Relaxed structures from a DFT study of Cl on O's site in a stack of amorphous Al2O3 between Mo(110) electrodes

They can include metastable forms and reference structures, such as a clean host or a free molecule. Learned potentials proposed many of the starting structures, and made any amorphous part.

A periodic cell (Al66ClMo80O98), relaxed in r2SCAN:
245
Lattice="10.3305 0 0 -0.961 10.8722 0 0.2817 -0.5914 27.2371" pbc="T T T"
Mo 1.284 0.745 0.011
Mo 8.779 4.219 0.02
Mo 8.58 6.864 0.041
Mo 3.233 8.224 0.014
Mo 8.967 1.432 0.066
Mo 3.668 2.829 0.07
Mo 6.134 4.973 0.094
Mo 0.85 6.172 0.059
Mo 5.49 10.566 0.055
Mo 7.045 8.646 2.124
Mo 1.78 9.977 2.147
Mo 7.794 0.503 2.2
Mo 5.118 1.185 2.185
Mo 2.5 1.828 2.16
Mo -0.114 2.514 2.192
Mo 7.539 3.177 2.205
Mo 4.901 3.898 2.174
Mo 2.278 4.538 2.177
Mo -0.34 5.182 2.191
Mo 7.317 5.946 2.202
Mo 4.646 6.599 2.193
Mo 2.018 7.231 2.186
Mo -0.619 7.937 2.2
Mo 4.397 9.333 2.159
Mo -0.851 10.658 2.21
Mo 3.929 0.14 4.403
Mo 1.303 0.778 4.424
Mo 8.974 1.477 4.435
Mo 6.331 2.177 4.412
Mo 3.685 2.842 4.42
Mo 1.058 3.49 4.391
Mo 8.741 4.2 4.418
Mo 6.09 4.881 4.419
Mo 3.455 5.547 4.412
Mo 0.817 6.229 4.4
Mo 8.489 6.927 4.378
Mo 5.841 7.617 4.411
Mo 3.206 8.293 4.411
Mo 0.584 8.946 4.423
Mo 8.249 9.643 4.429
Mo 5.612 10.324 4.4
Mo 5.14 1.125 6.64
Mo -0.142 2.501 6.64
Mo 2.254 4.559 6.642
Mo -0.371 5.182 6.573
Mo 7.268 5.877 6.612
Mo 4.656 6.613 6.612
Mo 2.001 7.241 6.65
Mo -0.619 7.927 6.63
Mo 7.028 8.642 6.628
Mo 4.382 9.301 6.641
Mo -0.873 10.656 6.639
Mo 7.776 0.474 6.663
Mo 2.486 1.832 6.679
Mo 7.558 3.196 6.654
Mo 4.895 3.853 6.697
Mo 1.757 9.953 6.663
Mo 8.515 6.849 8.641
Mo 5.787 7.556 8.743
Mo 3.879 0.099 8.807
Mo 9.131 1.463 8.791
Mo 3.694 2.783 8.839
Mo 8.782 4.233 8.846
Mo 3.348 5.449 8.762
Mo 3.197 8.154 8.816
Mo 0.518 8.98 8.796
Mo 1.343 0.723 8.894
Mo 6.257 2.098 8.925
Mo 0.96 3.615 8.884
Mo 5.951 4.932 8.879
Mo 0.685 6.281 8.93
Mo 5.622 10.365 8.903
Mo 8.237 9.606 8.956
O 7.174 3.727 9.973
O 9.785 3.065 10.301
O 2.623 4.048 10.306
O 1.233 7.653 10.454
O 4.286 7.717 10.755
O 3.957 -0.226 11.029
Al 7.802 0.488 10.987
O 1.125 1.035 11.046
Al 8.193 7.742 11.025
Al 4.954 1.392 11.122
Al 4.395 9.481 11.116
Al 9.433 10.441 11.119
O 5.446 4.907 11.242
Al 5.256 6.554 11.619
Al 6.865 3.928 11.728
Al 2.507 0.36 11.932
O 3.44 1.98 11.896
O 7.895 2.155 11.854
Al 2.496 3.421 11.959
Al 9.504 3.144 12.145
O 6.864 7.198 12.08
Al 0.687 8.023 12.094
O 8.464 4.657 12.216
O 0.431 9.745 12.192
O 9.024 -0.137 12.301
O 9.399 7.337 12.417
O 0.864 3.541 12.705
O 5.835 0.986 12.76
O 3.984 9.365 12.913
O 6.226 3.445 13.367
Al 8.856 5.895 13.375
O 4.779 6.855 13.353
O 3.106 4.027 13.539
O 1.726 7.622 13.549
Al 7.272 1.964 13.555
O 2.969 0.245 13.698
Al 4.756 0.072 13.778
Al 6.481 7.346 13.817
Al 3.486 7.969 13.794
O 9.009 2.679 13.92
Al 7.866 10.292 13.97
Al 4.702 3.651 14.254
Al 1.394 4.288 14.337
O 0.008 5.595 14.279
O 6.908 8.908 14.281
O 7.501 6.086 14.575
O 7.737 0.646 14.735
O 9.411 10.528 14.935
Al 1.828 -0.091 14.974
Al 1.052 6.795 15.044
O 4.609 2.209 15.231
O 5.07 5.051 15.293
O 2.263 5.575 15.346
O 4.363 10.414 15.319
Al 9.223 2.922 15.609
O 3.685 7.858 15.562
O 0.618 3.486 15.826
Al 3.823 6.106 15.922
O 1.72 9.517 15.856
Al 6.902 -0.202 16.097
O 2.009 1.272 16.078
O 7.614 3.507 16.116
Al 6.679 5.206 16.108
Al 9.768 -0.128 16.643
Al 3.697 1.625 16.554
Al 3.474 9.482 16.588
O 0.496 7.295 16.654
O 7.409 9.733 16.709
O 9.641 1.662 16.935
O 6.381 6.752 17.125
Al 1.291 2.483 17.188
O 6.81 1.089 17.323
Al 0.897 8.871 17.293
Cl 8.982 5.364 17.393
O 4.194 0.274 17.533
O 5.103 9.46 17.52
O 5.88 4.307 17.643
O 3.853 6.106 17.62
O -0.216 10.162 17.584
O 3.03 2.809 17.749
Al 6.782 2.824 17.676
Al 6.58 8.418 17.653
O 2.506 8.754 18.177
Al 0.092 6.608 18.358
Al 5.695 0.25 18.604
Al 5.32 5.669 18.645
Al 9.316 1.825 18.767
Al 3.205 7.176 18.798
O 8.137 3.12 18.931
O 0.675 2.404 18.987
O 0.047 8.273 19.037
O 9.301 0.139 19.108
O 1.675 6.379 19.129
O 5.555 2.133 19.162
Al 4.002 3.013 19.234
O 7.284 8.45 19.27
Al -0.593 9.922 19.426
O 4.773 7.25 19.634
Al 8.302 4.794 19.668
Al 2.201 9.803 19.735
O 4.028 4.67 19.771
O 6.726 5.606 19.84
O 1.807 0.037 19.878
O 6.924 0.215 19.983
O 9.709 5.893 19.992
O 3.777 10.306 19.956
Al 7.365 10.006 20.347
Al 1.549 1.711 20.451
O 3.245 2.161 20.632
Al 0.908 7.103 20.629
Al 6.355 7.455 20.592
Al 6.57 1.814 20.834
O 1.884 8.604 20.935
O 9.039 9.794 21.108
O 8.226 1.781 21.357
Al 3.453 5.175 21.374
O 6.252 9.075 21.405
Al 4.79 10.079 21.393
O 5.781 3.309 21.516
O 8.451 4.422 21.494
O 2.189 6.334 21.686
O 0.557 2.124 21.893
O -0.27 7.517 21.868
Al 6.452 4.927 22.004
Al 9.002 6.145 21.989
O 7.328 6.673 21.952
O 5.467 0.883 22.096
Al 9.22 2.892 22.147
O 4.88 5.878 22.082
Al 4.278 2.499 22.189
O 3.067 3.856 22.488
Al 2.61 7.917 22.505
O 3.954 9.015 22.515
Al -0.437 9.147 22.613
O 1.427 -0.229 23.362
Al 0.719 1.376 23.619
O 1.296 8.368 23.727
O 8.435 8.93 23.654
O 9.31 3.469 23.797
O 6.246 4.692 23.802
O 8.952 6.098 23.791
O 4.442 2.212 23.943
Al 4.886 5.994 23.922
O 5.802 10.258 23.931
Al 5.535 0.736 24.049
O 9.333 0.976 24.01
O 5.936 7.43 24.03
O 3.423 7.163 24.068
Al 7.688 7.328 24.096
Al 2.444 3.992 24.19
Al 4.696 8.788 24.208
Al 7.52 10.317 24.252
O 1.227 5.333 24.359
O 1.564 2.535 24.615
O 6.77 1.969 24.689
O 3.37 10.298 24.69
Al 1.55 9.933 24.752
Al 5.505 3.417 24.881
O 3.963 4.689 24.873
Al 9.804 4.91 24.851
Al 8.51 2.364 25.01
Al 1.796 6.996 24.955
O 7.819 7.443 25.917
O 4.978 8.49 26.022
O 7.532 10.183 26
Mo 4.181 -0.339 27.088
Mo 1.319 2.837 27.063
Mo 3.784 5.012 27.115
Mo 6.589 1.718 27.17
Mo 6.141 7.056 27.187
Mo 0.887 8.397 27.2
Mo 8.618 8.962 27.223

A periodic cell (Al66ClMo80O98), relaxed in r2SCAN:
245
Lattice="10.3305 0 0 -0.961 10.8722 0 0.2817 -0.5914 27.2371" pbc="T T T"
Mo 1.246 0.745 0.018
Mo 8.725 4.203 0.003
Mo 3.188 8.216 0.018
Mo 8.31 9.568 0.02
Mo 8.932 1.439 0.051
Mo 3.627 2.82 0.059
Mo 6.087 4.967 0.086
Mo 0.812 6.151 0.057
Mo 8.548 6.859 0.074
Mo 5.459 10.568 0.055
Mo 7.018 8.646 2.14
Mo 7.765 0.5 2.194
Mo 5.09 1.183 2.182
Mo 2.475 1.826 2.156
Mo -0.145 2.511 2.186
Mo 7.513 3.174 2.197
Mo 4.876 3.891 2.165
Mo 2.255 4.533 2.174
Mo -0.358 5.173 2.188
Mo 7.294 5.936 2.206
Mo 4.622 6.595 2.199
Mo 1.993 7.228 2.179
Mo -0.642 7.928 2.208
Mo 4.37 9.33 2.159
Mo 1.756 9.973 2.15
Mo -0.876 10.656 2.211
Mo 3.913 0.134 4.395
Mo 1.288 0.773 4.422
Mo 8.958 1.472 4.427
Mo 6.316 2.171 4.402
Mo 3.669 2.836 4.413
Mo 1.044 3.485 4.385
Mo 8.726 4.193 4.411
Mo 6.075 4.875 4.414
Mo 3.439 5.542 4.406
Mo 0.802 6.222 4.395
Mo 8.475 6.921 4.375
Mo 5.823 7.612 4.41
Mo 3.19 8.288 4.409
Mo 0.57 8.941 4.418
Mo 8.233 9.638 4.427
Mo 5.595 10.319 4.397
Mo 5.138 1.115 6.627
Mo -0.144 2.495 6.628
Mo 7.556 3.19 6.64
Mo 2.251 4.554 6.629
Mo -0.377 5.178 6.561
Mo 7.259 5.873 6.604
Mo 4.648 6.612 6.606
Mo 1.992 7.237 6.646
Mo -0.626 7.921 6.623
Mo 7.02 8.636 6.623
Mo 4.377 9.294 6.635
Mo -0.878 10.649 6.63
Mo 7.771 0.467 6.654
Mo 2.485 1.822 6.665
Mo 4.894 3.844 6.679
Mo 1.755 9.944 6.662
Mo 8.519 6.848 8.627
Mo 3.361 5.452 8.736
Mo 5.78 7.555 8.735
Mo 3.882 0.088 8.803
Mo 9.14 1.451 8.771
Mo 3.716 2.763 8.813
Mo 0.973 3.617 8.85
Mo 8.79 4.229 8.822
Mo 3.186 8.13 8.837
Mo 0.516 8.975 8.785
Mo 1.351 0.715 8.89
Mo 6.263 2.089 8.903
Mo 5.968 4.928 8.856
Mo 0.688 6.275 8.921
Mo 8.242 9.601 8.949
Mo 5.624 10.36 8.896
O 7.183 3.708 9.941
O 9.8 3.034 10.245
O 2.687 4.039 10.237
O 1.308 7.671 10.425
O 4.333 7.699 10.757
Al 7.831 0.467 10.971
O 1.152 1.014 11.033
Al 8.259 7.726 11.018
O 3.022 10.606 11.026
Al 4.989 1.354 11.104
Al 4.431 9.458 11.138
Al 9.466 10.42 11.116
O 5.5 4.922 11.222
Al 5.312 6.558 11.645
Al 6.912 3.926 11.702
O 7.92 2.146 11.797
Al 2.537 0.345 11.933
O 3.473 1.952 11.857
Al 2.587 3.425 11.882
Al 9.566 3.136 12.086
O 8.524 4.648 12.142
O 6.92 7.216 12.065
Al 0.769 8.011 12.086
O 0.475 9.726 12.178
O 9.059 -0.126 12.286
O 9.49 7.299 12.376
O 0.946 3.596 12.557
O 5.867 0.972 12.743
O 4.029 9.344 12.941
O 6.287 3.437 13.347
Al 8.948 5.857 13.322
O 3.23 4.056 13.437
O 4.859 6.861 13.374
Al 7.33 1.957 13.505
O 1.786 7.596 13.559
O 3.021 0.234 13.697
Al 4.806 0.061 13.787
O 9.042 2.682 13.841
Al 6.574 7.358 13.822
Al 3.55 7.946 13.846
Al 7.919 10.318 13.963
Al 1.542 4.263 14.199
Al 4.78 3.659 14.256
O 0.082 5.517 14.255
O 6.992 8.924 14.257
O 7.612 6.078 14.492
O 7.762 0.67 14.716
O 9.502 10.537 14.881
Al 1.925 -0.122 15.002
Al 1.089 6.734 15.039
O 4.654 2.225 15.25
O 5.177 5.046 15.298
O 2.356 5.559 15.315
O 0.907 3.124 15.384
O 4.386 10.448 15.358
Al 9.442 2.998 15.492
O 3.778 7.829 15.616
O 1.796 9.449 15.876
Al 3.918 6.069 15.961
Al 6.938 -0.128 16.123
O 7.908 3.739 16.117
Al 6.822 5.323 16.072
O 2.141 1.126 16.209
Al 9.873 -0.103 16.563
Al 3.818 1.574 16.609
O 0.405 7.278 16.599
Al 3.561 9.452 16.639
O 7.469 9.843 16.682
O 9.735 1.68 16.837
O 6.604 6.909 16.854
Al 1.422 2.508 17.115
O 6.805 1.206 17.326
Al 0.941 8.81 17.296
Al 7.02 2.951 17.52
Cl 0.326 4.47 17.511
O 5.208 9.509 17.529
O 4.258 0.223 17.638
O 6.062 4.392 17.634
Al 6.693 8.463 17.578
O -0.222 10.065 17.563
O 3.929 5.994 17.674
O 3.138 2.779 17.764
Al 0.003 6.537 18.228
O 2.581 8.66 18.186
Al 9.441 1.82 18.639
Al 5.78 0.329 18.69
O 8.263 3.088 18.821
Al 3.214 7.051 18.831
Al 5.219 5.369 18.871
O 8.835 6.059 18.879
O 0.79 2.201 18.99
O 9.328 0.162 19.113
O 0.102 8.228 19.059
O 1.6 6.366 19.181
O 5.463 2.092 19.321
O 7.239 8.525 19.27
Al 3.88 2.862 19.373
Al -0.578 9.877 19.388
Al 8.228 4.677 19.667
O 4.847 7.074 19.678
Al 2.325 9.806 19.688
O 3.816 4.56 19.849
O 1.853 -0.079 19.854
O 3.927 10.219 19.978
O 6.531 4.97 20.09
O 7.009 0.364 20.164
Al 7.388 10.062 20.345
Al 1.467 1.536 20.486
Al 0.948 7.278 20.573
Al 6.343 7.59 20.59
O 3.121 2.024 20.762
Al 6.385 1.927 20.955
O 1.962 8.663 20.954
O 9.055 9.834 21.108
O 9.281 4.689 21.187
O 7.925 2.453 21.473
Al 3.218 5.089 21.466
O 6.305 9.129 21.458
Al 4.824 10.11 21.5
O 5.393 3.279 21.66
O 2.062 6.365 21.713
O -0.39 7.494 21.688
O 7.221 6.534 21.778
O 0.455 2.021 21.893
Al 6.112 4.899 21.921
Al 9.341 3.119 22.064
Al 8.911 6.177 22.084
O 5.368 0.857 22.205
O 4.62 5.865 22.152
Al 4.022 2.421 22.331
Al 2.612 7.906 22.518
O 3.985 8.966 22.535
O 2.805 3.788 22.582
Al -0.454 9.121 22.608
O 1.357 -0.228 23.4
Al 0.614 1.36 23.636
O 1.19 8.359 23.635
O 8.388 8.928 23.647
O 9.261 3.557 23.757
O 6.15 4.703 23.758
O 8.847 6.168 23.836
O 9.229 0.999 24.006
Al 4.802 6.005 23.958
O 5.897 7.424 24.004
O 5.748 10.261 23.97
Al 5.452 0.73 24.119
O 4.296 2.172 24.072
O 3.348 7.204 24.132
Al 7.627 7.387 24.23
Al 4.644 8.786 24.246
Al 2.312 3.995 24.315
Al 7.469 10.325 24.262
O 1.128 5.372 24.417
O 6.68 1.998 24.688
O 1.421 2.52 24.674
O 3.304 10.248 24.703
Al 1.472 9.904 24.774
Al 8.422 2.423 24.939
Al 5.428 3.436 24.869
O 3.879 4.699 24.878
Al 9.71 4.937 24.89
Al 1.689 7.043 24.964
O 7.766 7.467 25.99
O 4.965 8.466 26.038
O 7.509 10.169 26.004
Mo 4.144 -0.354 27.1
Mo 1.265 2.823 27.051
Mo 3.745 4.995 27.112
Mo 6.556 1.71 27.164
Mo 6.088 7.04 27.222
Mo 0.858 8.398 27.192

A periodic cell (Al66ClMo80O98), relaxed in r2SCAN:
245
Lattice="10.3305 0 0 -0.961 10.8722 0 0.2817 -0.5914 27.2371" pbc="T T T"
Mo 1.236 0.736 0.026
Mo 8.688 4.174 0.007
Mo 3.167 8.191 0.02
Mo 0.547 8.973 0.003
Mo 8.295 9.545 0.019
Mo 8.911 1.429 0.052
Mo 3.602 2.798 0.061
Mo 6.056 4.945 0.067
Mo 0.781 6.13 0.058
Mo 8.515 6.847 0.083
Mo 5.449 10.555 0.056
Mo 7.004 8.633 2.141
Mo 7.751 0.49 2.2
Mo 5.075 1.169 2.183
Mo 2.458 1.812 2.168
Mo -0.159 2.5 2.187
Mo 7.496 3.162 2.2
Mo 4.864 3.881 2.167
Mo 2.241 4.52 2.173
Mo -0.373 5.163 2.193
Mo 7.276 5.92 2.2
Mo 4.611 6.58 2.195
Mo 1.985 7.213 2.182
Mo -0.655 7.914 2.214
Mo 4.359 9.317 2.159
Mo 1.744 9.962 2.158
Mo -0.895 10.649 2.225
Mo 3.908 0.131 4.404
Mo 1.28 0.77 4.429
Mo 8.949 1.47 4.436
Mo 6.308 2.167 4.408
Mo 3.662 2.831 4.421
Mo 1.038 3.48 4.393
Mo 8.719 4.186 4.415
Mo 6.068 4.869 4.419
Mo 3.435 5.536 4.409
Mo 0.796 6.215 4.399
Mo 8.468 6.914 4.38
Mo 5.818 7.606 4.41
Mo 3.184 8.281 4.413
Mo 0.565 8.936 4.426
Mo 8.225 9.635 4.431
Mo 5.587 10.315 4.402
Mo 5.133 1.12 6.638
Mo -0.142 2.498 6.638
Mo 2.253 4.555 6.639
Mo -0.372 5.176 6.569
Mo 7.261 5.871 6.606
Mo 4.65 6.611 6.612
Mo -0.625 7.925 6.625
Mo 7.02 8.64 6.626
Mo 4.376 9.298 6.639
Mo -0.88 10.655 6.64
Mo 7.77 0.474 6.659
Mo 2.485 1.828 6.679
Mo 7.555 3.191 6.652
Mo 4.894 3.848 6.69
Mo 1.994 7.239 6.65
Mo 1.753 9.951 6.668
Mo 8.522 6.847 8.62
Mo 5.79 7.558 8.737
Mo 3.887 0.1 8.818
Mo 9.144 1.465 8.787
Mo 3.716 2.782 8.835
Mo 8.81 4.239 8.836
Mo 3.366 5.451 8.753
Mo 3.184 8.146 8.828
Mo 0.518 8.985 8.794
Mo 1.356 0.732 8.9
Mo 6.267 2.097 8.921
Mo 0.997 3.627 8.88
Mo 5.972 4.927 8.871
Mo 0.7 6.284 8.919
Mo 8.252 9.62 8.95
Mo 5.63 10.366 8.895
O 7.206 3.719 9.954
O 9.835 3.068 10.283
O 2.696 4.062 10.303
O 1.316 7.689 10.426
O 4.314 7.707 10.729
Al 7.834 0.481 10.976
Al 8.278 7.769 10.982
O 3.996 -0.219 11.069
O 1.145 1.048 11.067
Al 4.981 1.403 11.126
Al 4.424 9.47 11.089
Al 9.469 10.447 11.125
O 5.514 4.885 11.265
Al 5.329 6.55 11.556
Al 6.953 3.924 11.718
O 7.955 2.166 11.828
O 3.479 1.993 11.933
Al 2.538 0.387 11.955
Al 2.636 3.488 11.971
O 6.921 7.253 12.006
Al 9.626 3.146 12.119
Al 0.774 8.046 12.075
O 8.564 4.649 12.169
O 0.483 9.758 12.196
O 9.049 -0.145 12.302
O 9.49 7.34 12.37
O 1 3.606 12.683
O 5.876 1.015 12.765
O 4.077 9.314 12.913
Al 8.968 5.896 13.302
O 4.86 6.836 13.296
O 6.351 3.484 13.408
Al 7.354 1.978 13.513
O 3.265 4.128 13.562
O 1.78 7.622 13.55
Al 4.841 0.006 13.729
O 3.065 0.214 13.717
Al 6.553 7.382 13.732
Al 3.558 7.91 13.795
O 9.135 2.663 13.873
Al 7.922 10.307 13.982
Al 4.866 3.785 14.334
Al 1.563 4.363 14.307
O 0.083 5.553 14.255
O 6.965 8.917 14.301
O 7.612 6.134 14.449
O 7.772 0.692 14.69
O 0.166 -0.318 14.871
Al 1.963 -0.168 15.007
Al 0.994 6.836 15.052
O 4.753 2.42 15.404
O 5.275 5.232 15.355
O 2.32 5.711 15.401
O 4.371 10.523 15.352
Al 9.486 3.024 15.514
O 3.873 7.884 15.561
O 0.89 3.431 15.711
O 1.789 9.39 15.905
Al 3.912 6.149 16.006
Al 6.938 -0.053 16.088
O 8.002 3.808 16.113
Al 6.993 5.402 16.064
O 2.161 1.163 16.158
O 0.081 7.393 16.469
Al 9.954 -0.061 16.555
Al 3.868 1.584 16.608
Al 3.561 9.461 16.609
O 7.492 9.992 16.636
O 9.786 1.714 16.838
O 7.573 6.996 16.999
Al 1.479 2.504 17.173
O 6.81 1.252 17.311
Al 0.938 8.671 17.339
Al 7.051 3.004 17.488
Al 6.885 8.59 17.541
O 5.27 9.4 17.468
O 4.318 0.206 17.609
O 6.236 4.549 17.622
O -0.261 9.946 17.565
O 4.134 6.161 17.695
O 3.169 2.759 17.782
Al 9.228 6.892 17.995
Cl 0.179 5.068 18.189
O 2.593 8.66 18.183
Al 9.482 1.921 18.634
Al 5.796 0.304 18.695
O 8.292 3.157 18.771
O 0.839 2.351 18.933
Al 5.311 5.305 18.948
Al 3.716 7.368 18.884
O 0.118 8.031 19.014
O 7.717 8.784 19.105
O 9.486 0.332 19.228
O 5.436 2.008 19.348
Al 3.885 2.814 19.409
O 8.28 6.355 19.424
Al -0.614 9.782 19.369
O 5.415 7.089 19.509
O 1.848 -0.086 19.703
O 3.914 4.493 19.822
Al 8.205 4.625 19.81
O 2.499 6.586 19.825
Al 2.301 9.778 19.786
O 3.99 9.954 19.914
O 7.03 0.297 20.053
O 6.5 4.69 20.186
Al 1.407 1.485 20.427
Al 6.975 7.449 20.383
Al 7.495 10.182 20.364
Al 1.008 7.261 20.601
O 3.066 1.966 20.758
Al 6.361 1.83 20.993
O 1.739 8.817 21.145
O 9.141 9.866 21.129
O 9.354 4.613 21.218
Al 3.052 5.369 21.234
O 6.499 8.995 21.274
O 7.958 2.356 21.373
Al 4.952 9.876 21.433
O -0.464 7.473 21.634
O 5.369 3.149 21.732
O 0.439 1.97 21.867
Al 6.013 4.845 21.932
O 7.255 6.388 21.86
O 1.824 6.402 22.047
O 5.555 0.627 22.127
Al 9.32 3.038 22.069
O 4.526 5.846 22.096
Al 8.971 6.091 22.14
Al 3.83 2.595 22.285
O 2.673 3.94 22.427
O 4.034 8.817 22.487
Al 2.523 7.947 22.616
Al -0.413 9.086 22.602
O 1.355 -0.223 23.423
Al 0.598 1.345 23.63
O 8.394 8.885 23.634
O 9.179 3.521 23.75
O 6.034 4.65 23.762
O 1.123 8.382 23.753
O 4.225 2.085 23.926
Al 4.708 5.968 23.909
O 8.867 6.139 23.888
Al 5.441 0.656 23.958
O 9.201 0.973 23.991
O 5.859 7.344 24.032
O 5.767 10.166 23.978
Al 2.206 4.063 24.167
O 3.305 7.214 24.208
Al 7.598 7.339 24.194
Al 4.641 8.727 24.249
Al 7.482 10.275 24.262
O 1.394 2.568 24.599
O 1.049 5.37 24.557
O 3.305 10.203 24.641
O 6.602 1.939 24.66
Al 5.307 3.35 24.819
O 3.769 4.647 24.835
Al 1.465 9.961 24.791
Al 8.347 2.377 24.93
Al 9.633 4.872 24.934
Al 1.633 7.05 25.008
O 7.746 7.454 25.977
O 7.512 10.159 26.01
O 4.951 8.452 26.057
Mo 4.123 -0.376 27.108
Mo 1.252 2.804 27.069
Mo 3.725 4.956 27.105
Mo 6.518 1.679 27.161
Mo 6.07 7.017 27.212
